Relaxed structures: Fm-3m Cu(100) on P4/nmm Ba2OTe(001)

4 cells of Cu(100) on 1 of Ba2OTe(001), with [01-1] along [100]; the film is strained by −0.1% and −0.1% in the plane and +0.2% along its normal. The learned potential PET-MAD placed the film on the substrate, for up to three pairs of terminations. DFT then relaxed up to 6 Å on each side of the interface, with the rest of the substrate held and the rest of the film rigid, and the same atoms of each slab alone.

The interface (Ba8Cu28O4Te4), relaxed in r2SCAN+rVV10:
44
Lattice="5.0417 0 0 0 5.0417 0 0 0 43.2" pbc="T T F"
Ba 0.003 2.524 6.776
Te 2.523 0.003 7.098
O 0.005 2.526 9.156
Ba 5.036 0 10.062
Ba 2.514 2.521 10.058
O 2.521 0 10.939
Te 0 2.521 13.024
Ba 2.521 0 13.378
Ba 0 2.521 16.692
Te 2.521 0 17.046
O 0 2.521 19.131
Ba 2.531 2.516 19.999
Ba 0.022 5.04 19.991
O 2.552 5.035 20.829
Te 0.043 2.512 23.118
Ba 2.563 5.033 23.274
Cu 0.078 1.242 25.806
Cu 0.081 3.728 25.798
Cu 2.601 1.24 26.075
Cu 2.603 3.719 26.069
Cu 1.304 2.482 27.713
Cu 3.899 2.482 27.716
Cu 1.294 5.001 27.666
Cu 3.91 5.001 27.667
Cu 0.082 1.217 29.498
Cu 2.602 1.21 29.466
Cu 0.082 3.746 29.498
Cu 2.602 3.753 29.467
Cu 1.342 2.481 31.262
Cu 3.863 2.481 31.262
Cu 1.342 5.002 31.262
Cu 3.863 5.002 31.262
Cu 0.082 1.222 33.019
Cu 2.603 1.222 33.019
Cu 0.082 3.743 33.019
Cu 2.603 3.743 33.019
Cu 1.341 2.48 34.799
Cu 3.862 2.48 34.799
Cu 1.341 5.001 34.799
Cu 3.862 5.001 34.799
Cu 0.082 1.22 36.52
Cu 2.603 1.22 36.52
Cu 0.082 3.74 36.52
Cu 2.603 3.74 36.52

The strained slab of Fm-3m Cu(100) alone (Cu28), relaxed in r2SCAN+rVV10:
28
Lattice="5.0417 0 0 0 5.0417 0 0 0 24" pbc="T T F"
Cu 0.087 1.221 6.709
Cu 2.608 1.219 6.71
Cu 0.089 3.741 6.709
Cu 2.609 3.74 6.71
Cu 1.348 2.48 8.441
Cu 3.869 2.481 8.441
Cu 1.348 5.001 8.441
Cu 3.869 5.001 8.441
Cu 0.088 1.22 10.227
Cu 2.608 1.22 10.227
Cu 0.088 3.741 10.227
Cu 2.609 3.741 10.227
Cu 1.348 2.481 12.002
Cu 3.869 2.481 12.002
Cu 1.348 5.001 12.002
Cu 3.869 5.001 12.002
Cu 0.088 1.221 13.759
Cu 2.609 1.221 13.759
Cu 0.088 3.742 13.759
Cu 2.609 3.742 13.759
Cu 1.348 2.479 15.539
Cu 3.869 2.479 15.539
Cu 1.348 5 15.539
Cu 3.869 5 15.539
Cu 0.088 1.219 17.26
Cu 2.609 1.219 17.26
Cu 0.088 3.74 17.26
Cu 2.609 3.74 17.26
